Relaxed surfaces of Ga3P6N13 (R3m)

Miller indices refer to the conventional cell with roughly a = 11.3 Å, c = 6.9 Å. A slab's termination, or an adsorbate's site, needn't be the most stable one. Unless it was free, the lattice is the bulk crystal's, which may come from another functional.

A (10-11) slab (6 Ga, 26 N and 12 P atoms), relaxed in r2SCAN with the first 21 atoms held:
44
Lattice="6.8714 0 0 -2.2588 6.4895 0 0 0 23.8341" pbc="T T F"
N 4.134 3.272 9.561
N 1.731 4.98 9.561
P 5.69 3.225 9.795
P 1.175 6.434 9.795
N 1.807 0.021 10.009
N -0.574 1.714 10.009
N 4.134 5.817 11.05
N 4.067 0.633 11.152
P 5.711 0.737 11.206
N -0.739 4.049 11.152
P -1.181 5.636 11.206
N 6.034 1.493 12.628
N -0.574 6.189 12.628
Ga 2.897 1.256 12.691
Ga 0.234 3.148 12.691
N 2.083 2.931 13.063
N 4.066 0.529 14.104
P 5.693 0.753 14.066
N -0.837 4.014 14.104
P -1.16 5.624 14.066
N 4.067 5.722 14.131
N 4.024 3.049 6.893
N 1.557 4.802 6.893
Ga 4.995 4.549 7.384
Ga 2.654 6.213 7.384
N 4.494 6.323 7.468
P 3.477 2.486 8.285
P 1.205 4.101 8.285
N 1.821 2.562 8.423
N 3.766 0.853 8.452
N -0.433 3.838 8.452
Ga 0.71 0.999 8.703
Ga 2.93 4.122 14.256
N 6.261 1.662 15.221
N -0.488 6.459 15.221
P 5.717 3.121 15.463
P 1.068 6.426 15.463
N 4.056 3.194 15.644
N 1.683 4.881 15.644
N 3.717 0.731 16.82
P 3.349 2.251 16.756
N -0.531 3.751 16.82
P 1.025 3.903 16.756
N 1.877 2.64 17.147

A (0001) slab (15 Ga, 65 N and 30 P atoms), relaxed in r2SCAN with the first 44 atoms held:
110
Lattice="11.2016 0 0 5.6008 9.7008 0 0 0 25.1385" pbc="T T F"
N 0 0 10.984
Ga 1.633 0.943 11.203
Ga 9.568 0.943 11.203
Ga 5.601 7.815 11.203
P 9.829 4.061 11.614
P 12.574 4.061 11.614
P 8.432 6.481 11.614
P 13.971 6.481 11.614
P 9.805 8.859 11.614
P 12.599 8.859 11.614
N 11.202 4.765 11.927
N 9.727 7.318 11.927
N 12.676 7.318 11.927
N 8.549 4.936 12.175
N 13.854 4.936 12.175
N 11.202 9.53 12.175
N 3.008 0.05 12.301
N 8.194 0.05 12.301
N 1.547 2.58 12.301
N 9.654 2.58 12.301
N 4.14 7.071 12.301
N 7.062 7.071 12.301
N 5.601 3.234 13.305
Ga 5.601 1.348 13.525
Ga 3.967 4.177 13.525
Ga 7.234 4.177 13.525
P 2.77 0.014 13.936
P 8.432 0.014 13.936
P 1.397 2.392 13.936
P 9.805 2.392 13.936
P 4.228 7.295 13.936
P 6.974 7.295 13.936
N 1.474 0.851 14.249
N 9.727 0.851 14.249
N 5.601 7.999 14.249
N 11.202 3.063 14.497
N 8.253 8.169 14.497
N 14.15 8.169 14.497
N 4.14 0.604 14.623
N 7.062 0.604 14.623
N 2.593 3.284 14.623
N 8.609 3.284 14.623
N 4.054 5.814 14.623
N 7.148 5.814 14.623
N 9.641 0.976 6.622
P 9.612 2.688 6.588
P 7.135 6.981 6.588
N 5.666 7.862 6.623
N 1.53 0.884 6.667
P 2.746 0.006 7.203
P 8.494 0.122 7.176
P 1.377 2.375 7.203
P 4.352 7.296 7.176
N 11.178 3.073 7.32
N 8.251 8.144 7.319
N 14.223 8.212 7.315
N 4.073 0.616 7.698
N 7.098 0.563 7.68
N 2.568 3.221 7.698
N 8.633 3.29 7.673
N 7.164 5.832 7.673
N 4.036 5.867 7.681
N 11.183 6.456 8.601
Ga 11.18 4.573 8.897
Ga 9.551 7.397 8.899
Ga 12.777 7.377 8.973
P 8.374 3.263 9.24
P 7.012 5.622 9.239
P 4.245 0.839 9.295
P 6.974 0.836 9.272
P 2.849 3.257 9.294
P 4.211 5.621 9.272
N 5.611 1.523 9.645
N 4.123 4.098 9.645
N 7.111 4.106 9.667
N 8.279 1.693 9.823
N 5.604 6.324 9.824
N 2.946 1.702 9.87
N 9.759 3.825 9.98
N 12.659 3.839 9.977
N 8.189 6.541 9.981
N 14.213 6.529 9.981
N 9.654 9.044 9.976
N 12.76 9.043 9.979
N 11.568 6.444 15.992
Ga 11.338 4.576 16.061
P 8.288 3.327 16.216
P 7.105 5.495 16.21
Ga 9.938 7.336 16.225
Ga 13.12 7.505 16.18
P 4.214 0.605 16.32
P 6.981 0.82 16.293
P 2.742 3.219 16.316
P 4.246 5.714 16.318
N 6.879 3.966 16.444
Ga 5.301 8.036 16.605
N 5.58 1.36 16.675
N 9.413 4.54 16.741
N 8.759 5.758 16.732
N 3.01 1.647 16.82
N 3.816 4.283 16.778
Ga 1.128 1.336 16.878
N 8.268 1.875 16.871
N 12.422 3.29 16.939
N 5.864 6.257 16.86
N 14.804 7.042 16.93
N 9.508 8.912 16.978
N 13.223 9.225 17.019
N 11.073 0.04 17.297
Ga 9.28 0.364 17.27

A (01-12) slab (12 Ga, 52 N and 24 P atoms), relaxed in r2SCAN with the first 33 atoms held:
88
Lattice="6.8714 0 0 0 11.2016 0 0 0 27.0521" pbc="T T F"
N 1.731 5.601 11.489
Ga 4.847 0 11.838
P 3.452 2.831 11.774
N 1.808 2.948 11.781
N 1.808 8.253 11.781
P 3.452 8.371 11.774
N 6.696 0 12.269
N 4.134 4.127 12.352
N 4.134 7.075 12.352
N 3.775 1.461 12.62
P 5.69 4.204 12.578
P 5.69 6.998 12.578
N 3.775 9.741 12.62
Ga 0.638 1.633 12.794
Ga 0.638 9.568 12.794
N 6.132 5.601 13.333
N 6.298 3.008 13.526
N 6.298 8.194 13.526
P 3.434 1.373 14.235
P 3.434 9.829 14.235
N 1.807 1.547 14.381
N 1.807 9.654 14.381
N 3.99 0 14.767
N 4.067 2.652 15.059
P 5.711 2.77 15.052
Ga 0.234 5.601 15.116
P 5.711 8.432 15.052
N 4.067 8.549 15.059
N 2.083 5.601 15.547
N 6.393 1.474 15.63
N 6.393 9.727 15.63
P 1.078 1.397 15.856
P 1.078 9.805 15.856
N 2.188 3.997 7.137
N 6.607 11.19 7.592
P 5.927 1.413 7.855
N 4.402 1.526 7.888
N 4.244 9.744 7.871
P 5.783 9.872 7.925
N 6.654 2.779 8.128
P 1.482 3.083 8.242
P 1.337 8.315 8.32
N 6.498 8.528 8.353
Ga 2.683 5.368 8.466
N 1.986 1.639 8.741
N 4.515 5.608 8.947
N 1.882 9.671 9.002
P 3.479 1.453 9.199
N 1.579 6.984 9.282
P 3.432 9.832 9.274
Ga 5.286 4.001 9.514
N 1.485 4.172 9.453
Ga 5.228 7.222 9.549
N 3.79 0.043 10.051
N 4.063 2.613 10.236
N 4.055 8.641 10.25
P 1.2 6.962 10.914
P 1.163 4.226 10.991
N 6.412 4.029 11.118
N 6.432 7.159 11.084
N 5.992 4.153 15.89
N 6.036 7.057 15.889
Ga 2.862 3.945 15.985
Ga 2.895 7.252 16.125
N 1.528 0.006 16.576
N 1.647 2.634 16.799
N 1.666 8.597 16.803
P 5.647 4.275 17.505
P 5.696 6.991 17.509
N 3.988 4.109 17.633
N 4.078 7.159 17.681
N 6.273 5.608 18.038
P 1.012 2.713 18.342
N 6.24 3.002 18.323
N 6.347 8.255 18.319
P 1.11 8.531 18.399
Ga 2.353 0 18.548
Ga 5.898 1.065 18.619
N 4.413 11.178 18.748
P 3.146 4.538 18.942
N 0.942 1.271 19.011
N 1.866 7.311 19.102
Ga 5 9.439 19.137
N 1.807 3.828 19.166
N 1.265 9.86 19.208
P 3.455 7.146 19.296
N 3.663 5.629 19.883
N 4.141 8.23 20.196

A (21-31) slab (12 Ga, 52 N and 24 P atoms), relaxed in r2SCAN with the first 37 atoms held:
88
Lattice="6.8714 0 0 -0.095 11.3171 0 0 0 26.2429" pbc="T T F"
Ga 2.897 0.15 10.657
P 5.693 1.531 11.144
N 3.778 4.275 11.127
N 3.68 7.227 11.127
Ga 0.543 7.463 11.063
P 5.616 9.988 11.193
N 3.972 9.936 11.298
N 4.066 1.571 11.368
N 1.781 2.693 11.923
N 1.712 8.8 11.923
P 3.337 2.927 11.967
Ga 4.752 5.824 12.009
P 3.339 8.586 12.003
N 1.685 0.105 12.214
N 6.601 6.199 12.223
N 6.298 9.849 12.605
N 6.326 1.613 12.664
P 1.099 1.55 12.762
P 0.983 10.007 12.784
N 3.944 3.159 13.475
N 3.895 8.37 13.459
N 3.68 5.781 13.666
Ga 0.543 5.847 13.902
Ga 5.155 1.843 14.308
N 1.421 1.607 14.372
P 3.357 4.368 14.438
P 3.339 7.228 14.388
N 1.425 9.972 14.372
N 1.713 4.315 14.543
N 1.712 7.268 14.612
P 1.08 2.966 15.247
N 6.325 3.179 15.168
N 6.298 8.39 15.167
P 0.983 8.624 15.212
Ga 2.493 0.204 15.254
N 4.342 0.579 15.467
N 6.202 5.802 15.459
N 1.839 3.022 6.779
N 1.377 5.748 7.086
N 0.975 8.805 7.429
P 1.257 4.157 7.673
N 5.876 1.286 7.808
N -0.013 9.421 7.816
N 6.437 3.962 7.863
P 0.996 6.976 7.946
Ga 2.679 1.941 7.995
Ga 5.407 5.394 8.044
N 6.284 6.982 8.324
P 5.721 2.61 8.626
N 4.049 8.335 8.61
Ga 0.26 0.33 8.736
N 4.115 3.117 8.666
P 5.617 8.383 8.763
N 2.114 0.469 8.991
N 3.901 5.729 9.007
N 1.781 4.155 9.244
N 1.725 7.26 9.403
P 3.309 4.256 9.536
P 3.353 7.193 9.515
N 6.252 2.626 10.166
N 6.172 8.745 10.241
N 6.045 0.055 10.434
N 4.031 4.212 15.854
N 3.978 7.342 15.892
P 5.609 7.258 16.023
P 5.583 4.366 16.057
N 1.666 2.735 16.688
N 1.605 8.888 16.708
N 1.397 0.158 16.891
Ga 5.299 0.248 17.079
Ga 2.78 7.403 17.488
P 1.079 1.615 17.641
N 6.043 4.356 17.631
N 5.92 7.266 17.632
P 0.923 10.064 17.622
N 6.187 9.982 17.754
N 6.346 1.671 17.876
Ga 0.38 5.816 17.998
N 2.079 6.028 18.385
N 3.994 8.798 18.529
N 4.007 0.167 18.727
P 5.708 8.57 18.667
P 5.909 3.093 18.778
P 3.337 1.67 18.945
N 4.264 2.86 18.89
P 3.165 10.069 18.872
N 1.801 1.704 19.093
N 1.637 9.934 19.082

A (11-23) slab (15 Ga, 65 N and 30 P atoms), relaxed in r2SCAN with the first 42 atoms held:
110
Lattice="6.8714 0 0 -2.2588 17.1191 0 0 0 25.1149" pbc="T T F"
N 4.067 1.975 10.694
P 5.711 2.092 10.711
P -1.181 14.967 10.701
N 6.393 0.71 11.03
P 1.078 0.591 11.236
Ga 0.234 4.858 11.315
P 3.434 9.177 11.26
N 1.807 8.978 11.37
N -0.574 13.612 11.403
N 2.083 4.776 11.738
N -0.739 16.194 11.71
N 6.034 3.275 11.803
P 5.711 7.649 11.795
N 4.067 7.763 11.824
P 3.434 11.872 11.786
Ga 2.897 3.072 11.941
N 3.99 10.422 12.045
N 1.807 12.015 11.962
N 1.685 1.583 12.396
N 6.034 6.142 12.363
Ga 2.897 6.278 12.566
N -0.478 8.81 12.61
P 1.078 8.843 12.846
N 4.067 12.97 12.839
P -1.16 13.086 12.856
N -0.478 11.704 13.175
P 5.693 3.052 13.405
P 1.078 11.585 13.381
N 4.066 2.853 13.515
N 1.685 7.487 13.548
Ga 0.234 15.853 13.46
P 1.099 1.524 13.94
P 5.693 5.747 13.93
N 1.52 10.069 13.855
N -0.837 14.269 13.948
N 2.083 15.77 13.883
N 6.326 1.638 13.968
N 4.066 5.89 14.107
Ga 2.897 14.066 14.086
N 6.249 4.297 14.19
N 1.421 0.017 14.508
N 1.685 12.577 14.541
N -0.462 4.152 7.128
P 1.071 4.297 7.224
N 1.842 5.688 7.189
P 3.574 2.762 7.279
N 1.835 2.929 7.397
N 1.5 15.465 7.401
Ga 2.633 16.921 7.501
N 4.48 17.086 7.476
P 1.093 6.98 7.748
N -0.441 7.133 7.708
N 3.752 1.278 8.043
N 4.071 13.774 8.004
Ga -1.867 15.372 7.983
Ga 0.646 1.462 8.304
N 4.077 3.917 8.31
P 3.612 8.379 8.345
N 1.863 8.18 8.415
P 5.628 3.995 8.551
N 4.09 6.913 8.882
P 1.19 15.259 8.949
P 5.637 6.742 9.079
N -0.43 15.093 9.234
N 6.283 2.642 9.263
P 3.496 13.747 9.485
P 3.424 0.888 9.621
N 6.078 5.216 9.575
N -0.045 10.925 9.619
N 1.832 13.862 9.597
N 3.788 9.451 9.663
Ga 5.01 10.927 9.668
N 1.801 1.054 9.822
Ga 0.671 9.189 9.824
N 1.734 16.546 9.813
N -0.577 7.72 10.247
N 3.78 12.262 10.219
Ga 0.726 12.491 10.425
N 4.142 14.922 10.417
Ga 5.186 0.196 14.591
N 1.751 2.688 14.749
P 3.3 2.838 14.996
N -0.519 6.85 14.962
P 1.095 7.145 15.076
P -1.183 14.022 15.541
N 3.958 1.397 15.686
P 3.491 5.555 15.691
N 1.909 5.917 15.708
N 4.066 13.877 15.667
Ga 2.435 9.685 15.889
N 3.655 3.993 15.993
Ga 5.057 7.929 16.003
N 4.362 9.639 16.039
P 1.098 12.327 16.096
N -0.529 12.621 16.072
P -1.147 16.716 16.081
N 1.256 8.26 16.185
N 4.061 16.882 16.25
N -0.578 15.272 16.328
N 1.23 10.865 16.682
Ga 5.085 11.223 16.669
N 4.206 6.474 16.757
P 3.309 0.712 16.956
N 1.869 13.341 17.059
N 1.78 0.627 17.153
P 3.463 13.493 17.229
P 3.259 16.237 17.478
N 4.203 12.29 17.883
N 1.977 17.033 17.929
N 3.574 14.902 18.126

A (12-32) slab (15 Ga, 65 N and 30 P atoms), relaxed in r2SCAN with the first 40 atoms held:
110
Lattice="7.9618 0 0 3.8989 12.5495 0 0 0 26.4834" pbc="T T F"
Ga 5 3.318 11.063
N 8.961 5.03 11.182
P 7.893 1.947 11.447
P 7.809 8.229 11.409
N 8.611 11.477 11.362
Ga 10.582 11.582 11.379
N 4.963 5.22 11.588
N 6.771 7.063 11.938
N 6.767 0.897 12.02
N 2.79 6.799 12.071
N 2.787 0.526 12.208
N 3.514 10.292 12.447
N 0.999 2.398 12.511
P 3.828 5.681 12.696
P 7.811 11.991 12.713
N 8.611 8.715 12.757
N 4.963 2.612 12.905
Ga 10.582 8.666 12.852
N 3.074 4.385 13.176
P 1.862 1.347 13.304
P 5.843 1.292 13.332
N 6.938 10.773 13.401
Ga 4.918 10.868 13.588
N 4.98 0.03 13.707
P 3.828 3.23 13.934
N 4.63 6.478 13.887
Ga 6.601 6.583 13.904
P 7.811 9.497 13.973
N 0.982 0.22 14.113
N 2.79 2.064 14.463
N 6.685 8.447 14.546
N 6.771 1.799 14.596
N 2.705 8.076 14.733
N 7.494 5.293 14.973
N 8.879 9.948 15.037
P 7.809 0.682 15.221
P 3.83 6.992 15.238
N 4.63 3.716 15.282
Ga 6.601 3.667 15.377
N 4.881 10.162 15.43
N 6.913 4.37 6.811
N 10.725 10.591 7.114
N 7.498 11.464 7.098
N 7.902 7.45 7.327
Ga 6.627 6.114 7.588
N 4.764 6.235 7.583
P 7.56 3.35 7.722
N 8.353 12.079 7.743
N 1.125 0.198 7.817
P 3.831 9.628 7.768
N 7.128 1.858 7.939
N 5.325 10.025 7.943
P 5.954 11.524 8.113
P 9.822 11.29 8.222
N 3.158 8.29 8.29
Ga 9.035 8.246 8.512
P 7.925 0.737 8.766
P 4.067 6.896 8.79
N 8.633 3.875 8.884
N 8.969 10.201 9.108
N 10.695 12.159 9.307
Ga 2.531 4.042 9.373
N 2.774 5.941 9.446
N 6.656 11.72 9.601
N 6.731 5.528 9.697
N 3.584 2.671 9.98
N 4.923 7.429 10.042
N 0.691 1.204 10.186
P 7.824 4.477 10.21
P 7.787 10.659 10.184
Ga 2.646 1.045 10.33
N 8.975 7.654 10.405
N 7.031 9.371 10.657
P 9.833 6.329 10.792
P 5.824 6.365 10.764
N 6.997 3.223 10.904
N 10.98 11.939 15.725
P 5.739 8.816 15.834
P 9.768 8.931 15.848
N 2.941 5.779 15.908
Ga 8.92 5.929 16.113
N 4.902 7.549 16.239
N 0.624 1.484 16.417
Ga 2.555 1.587 16.414
P 3.794 4.487 16.498
P 3.84 10.827 16.488
N 8.89 7.861 16.749
N 2.613 3.454 17.001
N 10.712 9.691 16.97
N 6.61 9.306 17.09
N 6.683 3.095 17.276
N 3.54 0.281 17.413
N 4.818 4.914 17.597
P 7.749 1.961 17.778
Ga 6.742 11.123 17.755
N 4.688 11.296 17.832
P 7.823 8.523 17.87
N 8.806 5.165 17.964
Ga 4.942 1.14 18.297
N 6.871 0.71 18.401
P 1.775 3.769 18.42
P 5.645 3.831 18.461
Ga 9.986 10.375 18.644
P 7.511 5.747 18.739
N 7.291 7.276 18.742
N 8.254 9.837 18.732
N 0.908 2.488 18.793
P 3.723 11.945 19.119
N 4.797 2.72 19.187
N 6.572 4.762 19.458
